Relaxed structures from a DFT study of these cases:
- (cyclopentadienyl)tris(dimethylamido)hafnium adsorbed on amorphous SiO2 with 4.1 F per nm²
- the reaction F* + HfCp(NMe2)3 → NMe2* + Hf(C5H5)F(NMe2)2 (HfCp(NMe2)3 = (cyclopentadienyl)tris(dimethylamido)hafnium) on amorphous SiO2 with 4.1 F per nm²
- the reaction HfCp(NMe2)3 → Hf(C5H5)(NMe2)2* + NMe2* (opening one of the surface's Si-O bonds; HfCp(NMe2)3 = (cyclopentadienyl)tris(dimethylamido)hafnium) on amorphous SiO2 with 4.1 F per nm²

They can include metastable forms and reference structures, such as a clean host or a free molecule. Learned potentials proposed many of the starting structures, and made any amorphous part.

A slab (C11F6H29HfN3O54Si29), relaxed in r2SCAN+rVV10 with the first 34 atoms held:
133
Lattice="12.0481 0 0 -0.1842 12.0409 0 0 0 32.5" pbc="T T F"
H 6.495 8.504 6
H 1.397 2.37 6.221
H 5.891 4.253 6.189
H 11.44 11.547 6.236
O 0.269 11.59 6.618
O 0.771 2.226 6.933
O 8.161 3.645 7.092
H 10.634 4.226 7.212
Si 6.606 3.958 7.436
Si 6.571 8.685 7.449
Si 0.771 0.764 7.654
O 7.192 10.182 7.744
H 2.94 4.14 7.884
Si 9.444 3.98 8.027
O 5.941 2.668 8.148
O 7.549 7.546 8.092
O 5.076 8.57 8.086
O 2.237 0.405 8.21
O 6.488 5.182 8.481
O 9.145 0.083 8.704
O 11.695 0.874 8.784
O 9.067 5.368 8.81
O 3.884 10.753 8.875
O 9.703 2.679 8.951
Si 7.654 6.183 8.968
Si 7.948 10.878 9
Si 3.326 0.06 9.346
Si 10.2 1.178 9.301
Si 4.285 9.267 9.312
O 8.806 9.659 9.647
O 2.968 8.441 9.835
O 6.863 11.426 10.101
O 5.329 9.28 10.562
O 2.308 11.819 10.685
Si 2.987 4.284 9.337
O 3.006 5.883 9.465
O 4.477 1.156 9.659
Si 5.356 2.516 9.66
O 4.355 3.729 9.992
O 1.767 3.602 10.167
O 7.314 6.463 10.52
Si 2.853 7.019 10.568
O 6.542 2.64 10.767
O 10.304 1.053 10.897
Si 9.187 9.503 11.228
O 1.407 6.793 11.275
O 10.662 10.042 11.523
O 11.732 3.16 11.647
O 4.133 7.031 11.579
Si 1.29 3.285 11.692
O 9.008 7.984 11.745
Si 7.09 11.506 11.705
O 9.057 3.154 11.776
Si 4.975 8.393 11.917
Si 10.427 2.254 11.995
Si 7.601 2.471 11.981
Si 7.671 7.095 11.951
Si 2.015 0.295 12.134
O 7.888 0.886 12.109
O 8.146 10.371 12.102
O 2.03 1.927 12.226
O 0.322 11.856 12.328
O 6.409 7.954 12.523
O 1.678 4.57 12.647
Si 1.168 6.114 12.729
O 5.813 11.336 12.698
Si 11.425 10.655 12.812
O 4.005 9.239 12.892
O 7.992 5.938 13.029
O 11.686 6.139 13.31
O 0.29 9.397 13.309
O 2.742 11.587 13.252
O 10.579 1.666 13.447
O 7.046 2.897 13.45
O 1.92 7.172 13.724
O 10.439 11.261 13.936
Si 3.365 10.27 13.963
Si 1.152 8.49 14.329
Si 5.884 11.421 14.33
Si 8.504 5.739 14.528
Si 10.247 0.634 14.746
F 9.109 4.293 14.695
Si 7.326 2.021 14.799
Si 11.279 6.537 14.841
F 7.126 10.574 14.812
O 6.176 0.88 14.873
O 8.732 1.282 14.945
O 9.688 6.77 14.919
O 2.298 9.474 14.901
O 4.552 10.764 14.937
H 1.641 1.78 15.147
H 3.239 1.067 15.402
O 0.058 7.838 15.354
F 11.571 1.362 15.522
F 7.328 5.92 15.542
H 9.337 9.826 15.712
F 11.662 5.337 15.79
C 2.372 1.509 15.906
F 7.097 2.968 16.036
H 11.076 10.005 15.964
H 2.728 2.435 16.386
C 10.099 10.27 16.358
N 9.937 11.741 16.444
H 7.864 11.432 16.821
N 1.82 0.585 16.889
H 0.24 3.667 17.099
H 3.449 11.592 17.235
H 1.048 10.06 17.316
C 8.72 11.949 17.261
H 8.661 0.961 17.362
H 10.012 9.841 17.357
H 9.754 2.926 17.5
Hf 11.948 0.608 17.614
C 2.905 0.17 17.774
C 11.928 3.087 17.933
C 10.591 2.67 18.133
H -0.078 8.96 18.131
H 3.45 1.044 18.164
C 0.573 9.833 18.273
H 8.885 11.532 18.259
H 2.348 11.644 18.626
N -0.164 10.98 18.789
C 0.669 2.547 18.968
H 1.368 9.536 18.973
H 1.738 2.659 19.075
C 10.552 1.877 19.305
H 9.674 1.416 19.731
C 11.87 1.792 19.814
H 10.632 9.743 19.951
C 11.284 10.624 20.056
H 10.678 11.435 20.457
H 0.133 1.248 20.692
H -0.001 10.363 20.805

A slab (C11F6H29HfN3O54Si29), relaxed in r2SCAN+rVV10 with the first 34 atoms held:
133
Lattice="12.0481 0 0 -0.1842 12.0409 0 0 0 32.5" pbc="T T F"
H 6.495 8.504 6
H 1.397 2.37 6.221
H 5.891 4.253 6.189
H 11.44 11.547 6.236
O 0.269 11.59 6.618
O 0.771 2.226 6.933
O 8.161 3.645 7.092
H 10.634 4.226 7.212
Si 6.606 3.958 7.436
Si 6.571 8.685 7.449
Si 0.771 0.764 7.654
O 7.192 10.182 7.744
H 2.94 4.14 7.884
Si 9.444 3.98 8.027
O 5.941 2.668 8.148
O 7.549 7.546 8.092
O 5.076 8.57 8.086
O 2.237 0.405 8.21
O 6.488 5.182 8.481
O 9.145 0.083 8.704
O 11.695 0.874 8.784
O 9.067 5.368 8.81
O 3.884 10.753 8.875
O 9.703 2.679 8.951
Si 7.654 6.183 8.968
Si 7.948 10.878 9
Si 3.326 0.06 9.346
Si 10.2 1.178 9.301
Si 4.285 9.267 9.312
O 8.806 9.659 9.647
O 2.968 8.441 9.835
O 6.863 11.426 10.101
O 5.329 9.28 10.562
O 2.308 11.819 10.685
Si 3.014 4.297 9.328
O 3.022 5.893 9.458
O 4.471 1.162 9.659
Si 5.359 2.514 9.66
O 4.38 3.744 9.99
O 1.801 3.599 10.145
O 7.313 6.455 10.522
Si 2.853 7.021 10.57
O 6.541 2.623 10.775
O 10.349 1.1 10.903
Si 9.183 9.481 11.222
O 1.405 6.788 11.267
O 10.661 10.03 11.492
O 11.738 3.281 11.555
O 4.129 7.033 11.583
Si 1.308 3.317 11.666
O 9.007 7.965 11.742
Si 7.102 11.496 11.708
O 9.049 3.184 11.754
Si 10.46 2.369 11.914
Si 4.969 8.397 11.921
Si 7.613 2.448 11.972
Si 7.663 7.084 11.962
Si 2.007 0.293 12.135
O 7.955 0.872 12.054
O 8.148 10.351 12.099
O 1.968 1.925 12.205
O 0.322 11.819 12.358
O 6.404 7.954 12.523
O 1.713 4.581 12.629
Si 1.184 6.121 12.733
O 5.85 11.353 12.729
Si 11.403 10.619 12.8
O 3.989 9.262 12.868
O 7.978 5.933 13.045
O 11.718 6.106 13.339
O 0.212 9.36 13.341
O 2.757 11.625 13.257
O 10.721 1.836 13.407
O 7.093 2.823 13.462
O 1.922 7.206 13.706
O 10.347 11.264 13.864
Si 3.36 10.285 13.956
H 3.816 5.364 14.102
Si 1.133 8.493 14.35
Si 5.9 11.385 14.372
Si 10.245 0.714 14.457
F 9.243 4.237 14.533
H 5.506 5.045 14.475
Si 8.578 5.668 14.505
O 8.721 1.067 14.837
Si 7.355 1.933 14.806
C 4.483 4.903 14.845
O 6.171 0.846 14.92
H 4.28 3.83 14.868
Si 11.315 6.499 14.877
O 9.723 6.729 14.911
O 2.26 9.518 14.874
F 7.131 10.537 14.859
O 4.554 10.729 14.938
H 2.163 2.172 15.04
H 3.868 7.392 15.343
O 0.081 7.808 15.389
F 7.463 5.726 15.593
H 1.649 3.706 15.749
F 11.101 0.845 15.766
F 11.688 5.295 15.817
H 5.558 7.159 15.803
C 1.934 2.678 15.994
F 7.287 2.891 16.037
C 4.524 6.924 16.092
H 3.718 0.762 16.205
N 4.302 5.494 16.161
H 1.053 2.181 16.426
N 3.079 2.651 16.878
C 3.506 1.295 17.142
H 4.336 7.405 17.052
H 1.561 6.77 17.349
H 2.737 0.713 17.676
H 4.42 1.289 17.738
Hf 3.67 4.385 17.769
H 6.748 5.052 17.782
H 0.493 4.381 17.952
C 1.848 6.133 18.172
C 1.286 4.877 18.488
H 7.454 3.626 18.556
C 6.683 4.404 18.655
N 5.36 3.828 18.754
C 2.863 6.409 19.122
H 3.476 7.297 19.163
C 1.951 4.378 19.636
H 6.933 4.996 19.55
H 5.943 2.101 19.82
C 5.254 2.954 19.902
H 4.244 2.543 19.996
C 2.92 5.327 20.029
H 1.748 3.434 20.12
H 5.492 3.474 20.845
H 3.599 5.235 20.863

A slab (C11F6H29HfN3O54Si29), relaxed in r2SCAN+rVV10 with the first 34 atoms held:
133
Lattice="12.0481 0 0 -0.1842 12.0409 0 0 0 32.5" pbc="T T F"
H 6.495 8.504 6
H 1.397 2.37 6.221
H 5.891 4.253 6.189
H 11.44 11.547 6.236
O 0.269 11.59 6.618
O 0.771 2.226 6.933
O 8.161 3.645 7.092
H 10.634 4.226 7.212
Si 6.606 3.958 7.436
Si 6.571 8.685 7.449
Si 0.771 0.764 7.654
O 7.192 10.182 7.744
H 2.94 4.14 7.884
Si 9.444 3.98 8.027
O 5.941 2.668 8.148
O 7.549 7.546 8.092
O 5.076 8.57 8.086
O 2.237 0.405 8.21
O 6.488 5.182 8.481
O 9.145 0.083 8.704
O 11.695 0.874 8.784
O 9.067 5.368 8.81
O 3.884 10.753 8.875
O 9.703 2.679 8.951
Si 7.654 6.183 8.968
Si 7.948 10.878 9
Si 3.326 0.06 9.346
Si 10.2 1.178 9.301
Si 4.285 9.267 9.312
O 8.806 9.659 9.647
O 2.968 8.441 9.835
O 6.863 11.426 10.101
O 5.329 9.28 10.562
O 2.308 11.819 10.685
Si 3.006 4.293 9.328
O 2.994 5.887 9.479
O 4.471 1.163 9.659
Si 5.357 2.516 9.662
O 4.376 3.746 9.989
O 1.792 3.575 10.127
O 7.307 6.459 10.518
Si 2.842 7.027 10.58
O 6.533 2.624 10.786
O 10.342 1.096 10.903
Si 9.184 9.481 11.222
O 1.393 6.825 11.284
O 11.729 3.278 11.548
O 10.663 10.024 11.497
O 4.124 7.035 11.587
Si 1.299 3.31 11.65
O 9.008 7.964 11.737
Si 7.1 11.492 11.71
O 9.041 3.179 11.765
Si 10.455 2.364 11.915
Si 4.97 8.397 11.922
Si 7.606 2.442 11.984
Si 7.665 7.082 11.955
Si 2.003 0.29 12.135
O 7.951 0.868 12.059
O 8.148 10.349 12.099
O 1.964 1.923 12.195
O 0.318 11.816 12.352
O 6.405 7.947 12.522
O 1.705 4.592 12.59
Si 1.169 6.125 12.735
O 5.85 11.35 12.735
Si 11.412 10.609 12.803
O 3.999 9.257 12.881
O 7.993 5.919 13.02
O 11.701 6.104 13.34
O 0.229 9.352 13.337
O 2.745 11.611 13.256
O 10.726 1.829 13.404
O 7.087 2.805 13.48
O 1.918 7.177 13.735
O 10.362 11.254 13.875
Si 3.354 10.278 13.965
H 3.594 3.996 14.089
Si 1.131 8.477 14.361
Si 5.901 11.365 14.379
Si 10.268 0.708 14.462
Si 8.546 5.655 14.497
F 9.195 4.218 14.558
H 4.171 2.433 14.684
H 1.217 3.062 14.665
Si 7.374 1.915 14.822
O 6.203 0.817 14.946
O 8.745 1.059 14.85
Si 11.299 6.482 14.884
O 9.7 6.693 14.934
O 2.265 9.495 14.883
F 7.118 10.491 14.852
O 4.539 10.744 14.945
C 3.889 3.45 14.997
H 2 1.599 15.292
H 4.787 3.929 15.395
O 0.051 7.807 15.385
F 7.366 5.729 15.519
C 1.703 2.629 15.553
H 3.735 6.411 15.654
F 11.135 0.847 15.763
F 11.697 5.285 15.819
N 2.839 3.408 15.992
F 7.296 2.872 16.057
H 0.947 2.573 16.336
C 3.733 6.389 16.734
H 4.577 1.618 17.144
H 5.743 5.557 17.224
H 1.698 7.14 17.247
C 4.788 5.934 17.558
C 2.658 6.768 17.572
Hf 2.963 4.236 17.855
C 4.745 1.662 18.221
H 5.83 1.747 18.393
H 11.832 2.382 18.498
H 11.165 4.708 18.456
H 4.426 0.7 18.653
N 1.102 4.032 18.676
H 0.316 5.984 18.686
N 4.016 2.767 18.803
H 1.469 1.961 18.856
C 4.369 6.044 18.907
C 3.055 6.559 18.916
C 0.046 4.972 18.982
C 0.681 2.69 19.056
H 4.952 5.768 19.773
H 2.45 6.742 19.791
H 0.432 2.636 20.126
H 11.861 4.979 20.058
C 4.197 2.823 20.237
H 5.249 2.984 20.521
H 3.87 1.888 20.718
H 3.605 3.633 20.675

A slab (C11F6H29HfN3O54Si29), relaxed in r2SCAN+rVV10 with the first 34 atoms held:
133
Lattice="12.0481 0 0 -0.1842 12.0409 0 0 0 32.5" pbc="T T F"
H 6.495 8.504 6
H 1.397 2.37 6.221
H 5.891 4.253 6.189
H 11.44 11.547 6.236
O 0.269 11.59 6.618
O 0.771 2.226 6.933
O 8.161 3.645 7.092
H 10.634 4.226 7.212
Si 6.606 3.958 7.436
Si 6.571 8.685 7.449
Si 0.771 0.764 7.654
O 7.192 10.182 7.744
H 2.94 4.14 7.884
Si 9.444 3.98 8.027
O 5.941 2.668 8.148
O 7.549 7.546 8.092
O 5.076 8.57 8.086
O 2.237 0.405 8.21
O 6.488 5.182 8.481
O 9.145 0.083 8.704
O 11.695 0.874 8.784
O 9.067 5.368 8.81
O 3.884 10.753 8.875
O 9.703 2.679 8.951
Si 7.654 6.183 8.968
Si 7.948 10.878 9
Si 3.326 0.06 9.346
Si 10.2 1.178 9.301
Si 4.285 9.267 9.312
O 8.806 9.659 9.647
O 2.968 8.441 9.835
O 6.863 11.426 10.101
O 5.329 9.28 10.562
O 2.308 11.819 10.685
Si 2.989 4.286 9.336
O 3.025 5.885 9.458
O 4.478 1.154 9.657
Si 5.356 2.512 9.662
O 4.353 3.724 9.994
O 1.761 3.618 10.168
O 7.32 6.46 10.523
Si 2.858 7.018 10.563
O 6.532 2.629 10.782
O 10.308 1.055 10.898
Si 9.186 9.5 11.225
O 1.407 6.791 11.254
O 10.662 10.049 11.501
O 4.131 7.034 11.582
O 11.73 3.16 11.653
Si 1.287 3.296 11.693
O 9.014 7.983 11.748
Si 7.089 11.502 11.705
O 9.05 3.158 11.756
Si 4.976 8.395 11.919
Si 10.418 2.261 11.993
Si 7.605 2.46 11.986
Si 7.676 7.092 11.955
Si 2.014 0.306 12.13
O 7.9 0.876 12.112
O 8.139 10.361 12.1
O 2.035 1.939 12.218
O 0.315 11.88 12.325
O 6.41 7.949 12.522
O 1.668 4.582 12.649
Si 1.16 6.128 12.713
O 5.807 11.344 12.694
Si 11.414 10.673 12.789
O 4.006 9.247 12.891
O 8.005 5.939 13.038
O 11.673 6.17 13.277
O 0.282 9.422 13.295
O 2.735 11.601 13.253
O 10.527 1.69 13.456
O 7.083 2.871 13.472
O 1.908 7.192 13.705
O 10.401 11.28 13.887
Si 3.362 10.282 13.958
Si 1.142 8.511 14.314
Si 5.885 11.404 14.328
Si 8.511 5.727 14.538
F 9.112 4.278 14.704
Si 10.263 0.635 14.751
Si 7.351 1.996 14.824
Si 11.297 6.544 14.821
F 7.111 10.522 14.779
O 6.205 0.853 14.886
O 9.705 6.742 14.945
O 2.286 9.492 14.892
O 4.543 10.774 14.938
O 8.75 1.247 15.041
H 1.622 1.797 15.062
O 0.051 7.857 15.339
F 11.594 1.389 15.492
F 7.334 5.915 15.548
H 3.21 1.233 15.605
F 11.762 5.342 15.73
H 10.221 9.735 15.662
C 2.315 1.798 15.899
F 7.089 2.952 16.047
H 11.786 10.507 15.969
H 2.639 2.836 16.071
C 10.763 10.395 16.341
N 10.094 11.713 16.447
H 8.261 10.662 16.668
H 11.071 3.853 16.979
N 1.721 1.225 17.096
H 8.401 0.297 17.232
C 8.832 11.447 17.166
H 10.815 9.928 17.324
H 8.933 2.371 17.54
H 1.556 10.734 17.616
Hf 11.826 0.904 17.677
H 3.59 0.616 17.88
C 10.948 3.236 17.852
C 9.828 2.428 18.139
C 2.725 1.239 18.152
H 9.063 11.105 18.18
H 3.104 2.257 18.328
H 0.671 9.424 18.417
C 1.074 10.439 18.548
C 11.902 3.051 18.879
H 0.825 3.519 18.936
N 0.032 11.383 18.936
H 2.321 0.86 19.092
C 10.084 1.735 19.342
H 1.85 10.378 19.325
H 9.415 1.039 19.824
C 11.369 2.115 19.799
H 11.063 9.932 20.087
C 11.503 10.936 20.187
H 10.719 11.605 20.535
H 11.863 1.753 20.688
H 0.219 10.866 20.976

A slab (C11F6H29HfN3O54Si29), relaxed in r2SCAN+rVV10 with the first 34 atoms held:
133
Lattice="12.0481 0 0 -0.1842 12.0409 0 0 0 32.5" pbc="T T F"
H 6.495 8.504 6
H 1.397 2.37 6.221
H 5.891 4.253 6.189
H 11.44 11.547 6.236
O 0.269 11.59 6.618
O 0.771 2.226 6.933
O 8.161 3.645 7.092
H 10.634 4.226 7.212
Si 6.606 3.958 7.436
Si 6.571 8.685 7.449
Si 0.771 0.764 7.654
O 7.192 10.182 7.744
H 2.94 4.14 7.884
Si 9.444 3.98 8.027
O 5.941 2.668 8.148
O 7.549 7.546 8.092
O 5.076 8.57 8.086
O 2.237 0.405 8.21
O 6.488 5.182 8.481
O 9.145 0.083 8.704
O 11.695 0.874 8.784
O 9.067 5.368 8.81
O 3.884 10.753 8.875
O 9.703 2.679 8.951
Si 7.654 6.183 8.968
Si 7.948 10.878 9
Si 3.326 0.06 9.346
Si 10.2 1.178 9.301
Si 4.285 9.267 9.312
O 8.806 9.659 9.647
O 2.968 8.441 9.835
O 6.863 11.426 10.101
O 5.329 9.28 10.562
O 2.308 11.819 10.685
Si 3.01 4.298 9.33
O 3.006 5.894 9.466
O 4.471 1.164 9.659
Si 5.357 2.517 9.661
O 4.379 3.748 9.987
O 1.8 3.596 10.15
O 7.311 6.458 10.519
Si 2.849 7.024 10.578
O 6.536 2.627 10.781
O 10.346 1.1 10.903
Si 9.186 9.483 11.222
O 1.408 6.794 11.292
O 10.665 10.027 11.498
O 11.739 3.279 11.56
O 4.133 7.032 11.582
Si 1.309 3.313 11.672
O 9.011 7.966 11.738
Si 7.102 11.497 11.709
O 9.046 3.187 11.756
Si 10.457 2.37 11.913
Si 4.976 8.394 11.92
Si 7.611 2.45 11.976
Si 7.669 7.082 11.956
Si 2.006 0.288 12.136
O 7.953 0.874 12.055
O 8.15 10.353 12.099
O 1.972 1.922 12.207
O 0.318 11.822 12.355
O 6.411 7.951 12.52
O 1.712 4.576 12.64
O 5.851 11.357 12.732
Si 1.18 6.115 12.754
Si 11.412 10.614 12.804
O 4.005 9.25 12.881
O 7.99 5.922 13.025
O 2.756 11.599 13.241
O 0.233 9.36 13.338
O 10.711 1.835 13.405
O 11.708 6.102 13.354
O 7.092 2.82 13.47
O 1.922 7.183 13.74
O 10.357 11.258 13.872
Si 3.361 10.274 13.96
Si 1.132 8.483 14.362
Si 5.895 11.387 14.376
Si 10.248 0.709 14.455
Si 8.531 5.679 14.512
F 9.181 4.243 14.591
O 8.721 1.054 14.841
Si 7.36 1.927 14.811
O 6.169 0.848 14.928
Si 11.287 6.505 14.887
O 9.691 6.725 14.923
O 2.273 9.494 14.882
F 7.125 10.538 14.863
O 4.547 10.738 14.942
H 1.583 1.381 14.966
O 0.053 7.819 15.387
F 7.354 5.774 15.532
H 3.182 1.097 15.671
F 11.101 0.864 15.761
H 1.619 3.638 15.815
F 11.661 5.314 15.845
C 2.102 1.055 15.886
H 1.829 0.014 16.075
F 7.291 2.876 16.052
H 3.193 3.375 16.586
C 2.107 3.267 16.731
N 1.747 1.893 17.005
H 11.049 10.17 16.952
H 11.104 3.591 17.428
H 1.383 9.801 17.409
H 1.817 3.926 17.552
H 9.689 1.382 17.941
C 10.988 10.625 17.954
H 10.148 11.317 17.952
N 0.174 11.291 18.307
C 11.091 3.051 18.361
C 1.249 10.312 18.375
C 10.356 1.876 18.631
H 2.196 10.787 18.636
Hf 0.791 1.218 18.681
H 10.756 9.809 18.656
H 3.849 2.009 18.79
H 1.037 9.533 19.123
C 11.836 3.37 19.521
H 0.459 4.209 19.638
C 3.73 1.554 19.774
H 4.483 0.756 19.872
N 2.39 1.035 19.932
C 10.639 1.47 19.958
H 10.236 0.599 20.454
H 3.97 2.312 20.536
C 11.554 2.393 20.509
C 2.217 0.405 21.223
H 1.028 12.023 21.322
H 2.747 11.62 21.363
H 11.976 2.36 21.502
H 2.369 1.109 22.057

A slab (C11F6H29HfN3O54Si29), relaxed in r2SCAN+rVV10 with the first 34 atoms held:
133
Lattice="12.0481 0 0 -0.1842 12.0409 0 0 0 32.5" pbc="T T F"
H 6.495 8.504 6
H 1.397 2.37 6.221
H 5.891 4.253 6.189
H 11.44 11.547 6.236
O 0.269 11.59 6.618
O 0.771 2.226 6.933
O 8.161 3.645 7.092
H 10.634 4.226 7.212
Si 6.606 3.958 7.436
Si 6.571 8.685 7.449
Si 0.771 0.764 7.654
O 7.192 10.182 7.744
H 2.94 4.14 7.884
Si 9.444 3.98 8.027
O 5.941 2.668 8.148
O 7.549 7.546 8.092
O 5.076 8.57 8.086
O 2.237 0.405 8.21
O 6.488 5.182 8.481
O 9.145 0.083 8.704
O 11.695 0.874 8.784
O 9.067 5.368 8.81
O 3.884 10.753 8.875
O 9.703 2.679 8.951
Si 7.654 6.183 8.968
Si 7.948 10.878 9
Si 3.326 0.06 9.346
Si 10.2 1.178 9.301
Si 4.285 9.267 9.312
O 8.806 9.659 9.647
O 2.968 8.441 9.835
O 6.863 11.426 10.101
O 5.329 9.28 10.562
O 2.308 11.819 10.685
Si 3.015 4.297 9.328
O 3.024 5.893 9.457
O 4.471 1.162 9.659
Si 5.359 2.514 9.661
O 4.381 3.744 9.99
O 1.802 3.599 10.145
O 7.313 6.455 10.522
Si 2.854 7.021 10.569
O 6.541 2.623 10.776
O 10.348 1.1 10.903
Si 9.182 9.481 11.222
O 1.405 6.786 11.265
O 10.661 10.03 11.493
O 11.738 3.28 11.554
O 4.128 7.034 11.584
Si 1.308 3.317 11.666
O 9.006 7.966 11.742
Si 7.102 11.497 11.708
O 9.048 3.185 11.752
Si 10.46 2.37 11.913
Si 4.969 8.397 11.922
Si 7.613 2.448 11.973
Si 7.663 7.084 11.961
Si 2.006 0.292 12.135
O 7.955 0.873 12.054
O 8.147 10.351 12.099
O 1.968 1.925 12.206
O 0.32 11.82 12.356
O 6.404 7.954 12.523
O 1.713 4.58 12.63
Si 1.184 6.12 12.731
O 5.85 11.356 12.729
Si 11.403 10.619 12.8
O 3.991 9.263 12.869
O 7.98 5.932 13.044
O 11.717 6.107 13.335
O 0.213 9.362 13.342
O 2.754 11.623 13.257
O 10.719 1.837 13.406
O 7.093 2.824 13.463
O 1.922 7.206 13.702
O 10.348 11.265 13.865
Si 3.359 10.285 13.957
H 3.836 5.346 14.102
Si 1.134 8.491 14.35
Si 5.899 11.387 14.372
Si 10.246 0.716 14.456
F 9.24 4.234 14.533
H 5.505 4.982 14.531
Si 8.578 5.666 14.504
O 8.721 1.066 14.837
Si 7.356 1.934 14.808
O 6.171 0.848 14.921
H 4.231 3.811 14.907
C 4.467 4.877 14.871
Si 11.317 6.495 14.875
O 9.725 6.724 14.912
O 2.261 9.515 14.875
F 7.128 10.536 14.859
O 4.552 10.733 14.938
H 2.173 2.047 15.186
H 3.898 7.375 15.279
O 0.081 7.806 15.387
F 7.461 5.728 15.59
F 11.103 0.85 15.764
F 11.695 5.289 15.811
H 1.588 3.575 15.856
H 5.552 7.146 15.853
F 7.288 2.891 16.04
C 1.941 2.575 16.128
C 4.501 6.923 16.08
N 4.261 5.497 16.171
H 3.831 0.77 16.35
H 1.104 2.042 16.602
N 3.109 2.645 16.98
H 4.253 7.429 17.014
C 3.617 1.323 17.275
H 1.516 6.775 17.342
H 2.895 0.72 17.85
H 4.544 1.387 17.846
Hf 3.652 4.424 17.811
H 6.709 5.172 17.785
H 0.471 4.385 17.976
C 1.805 6.155 18.176
C 1.256 4.898 18.509
H 7.457 3.779 18.578
C 6.67 4.541 18.671
N 5.362 3.936 18.801
C 2.812 6.457 19.126
H 3.417 7.352 19.155
H 6.918 5.156 19.551
C 1.921 4.424 19.668
H 5.999 2.252 19.904
C 5.29 3.09 19.972
C 2.878 5.389 20.05
H 4.292 2.657 20.089
H 1.728 3.484 20.163
H 5.527 3.641 20.897
H 3.554 5.318 20.888

A slab (C2F5H12NO54Si29), relaxed in r2SCAN+rVV10 with the first 34 atoms held:
103
Lattice="12.0481 0 0 -0.1842 12.0409 0 0 0 32.5" pbc="T T F"
H 6.495 8.504 6
H 1.397 2.37 6.221
H 5.891 4.253 6.189
H 11.44 11.547 6.236
O 0.269 11.59 6.618
O 0.771 2.226 6.933
O 8.161 3.645 7.092
H 10.634 4.226 7.212
Si 6.606 3.958 7.436
Si 6.571 8.685 7.449
Si 0.771 0.764 7.654
O 7.192 10.182 7.744
H 2.94 4.14 7.884
Si 9.444 3.98 8.027
O 5.941 2.668 8.148
O 7.549 7.546 8.092
O 5.076 8.57 8.086
O 2.237 0.405 8.21
O 6.488 5.182 8.481
O 9.145 0.083 8.704
O 11.695 0.874 8.784
O 9.067 5.368 8.81
O 3.884 10.753 8.875
O 9.703 2.679 8.951
Si 7.654 6.183 8.968
Si 7.948 10.878 9
Si 3.326 0.06 9.346
Si 10.2 1.178 9.301
Si 4.285 9.267 9.312
O 8.806 9.659 9.647
O 2.968 8.441 9.835
O 6.863 11.426 10.101
O 5.329 9.28 10.562
O 2.308 11.819 10.685
Si 3.009 4.296 9.331
O 3.007 5.891 9.47
O 4.471 1.164 9.66
Si 5.359 2.516 9.662
O 4.379 3.747 9.988
O 1.8 3.592 10.15
O 7.308 6.458 10.519
Si 2.848 7.024 10.578
O 6.536 2.63 10.783
O 10.341 1.091 10.901
Si 9.185 9.483 11.222
O 1.406 6.795 11.29
O 10.667 10.015 11.496
O 11.733 3.268 11.555
O 4.127 7.038 11.589
Si 1.299 3.309 11.668
O 9.007 7.966 11.738
Si 7.104 11.498 11.709
O 9.049 3.183 11.755
Si 10.454 2.352 11.925
Si 4.972 8.399 11.921
Si 7.613 2.451 11.978
Si 7.665 7.085 11.955
Si 1.999 0.29 12.132
O 7.947 0.875 12.055
O 8.151 10.353 12.098
O 1.968 1.923 12.215
O 0.313 11.821 12.337
O 6.406 7.953 12.522
O 1.704 4.572 12.638
Si 1.179 6.112 12.749
O 5.851 11.352 12.732
Si 11.413 10.612 12.798
O 4.001 9.263 12.879
O 7.987 5.929 13.03
O 0.258 9.363 13.32
O 2.734 11.613 13.262
O 10.712 1.817 13.407
O 11.709 6.106 13.353
O 7.098 2.824 13.473
O 1.927 7.175 13.739
O 10.377 11.241 13.882
Si 3.36 10.285 13.961
Si 1.144 8.483 14.349
Si 5.904 11.388 14.374
Si 10.318 0.698 14.522
Si 8.536 5.686 14.512
F 9.191 4.252 14.588
O 8.764 1.08 14.841
Si 7.397 1.925 14.808
O 6.205 0.843 14.931
Si 11.294 6.511 14.885
O 9.698 6.728 14.93
O 2.281 9.493 14.887
F 7.115 10.512 14.862
O 4.542 10.762 14.941
O 0.057 7.832 15.378
F 7.367 5.778 15.542
F 11.68 5.324 15.845
H -0.048 10.993 15.808
N 11.24 0.821 15.918
F 7.309 2.88 16.048
H 1.241 0.307 16.124
H 10.432 2.722 16.333
C 0.054 11.946 16.325
H 0.131 2.608 16.557
C 11.234 2.065 16.673
H -0.015 11.745 17.399
H 11.08 1.866 17.739
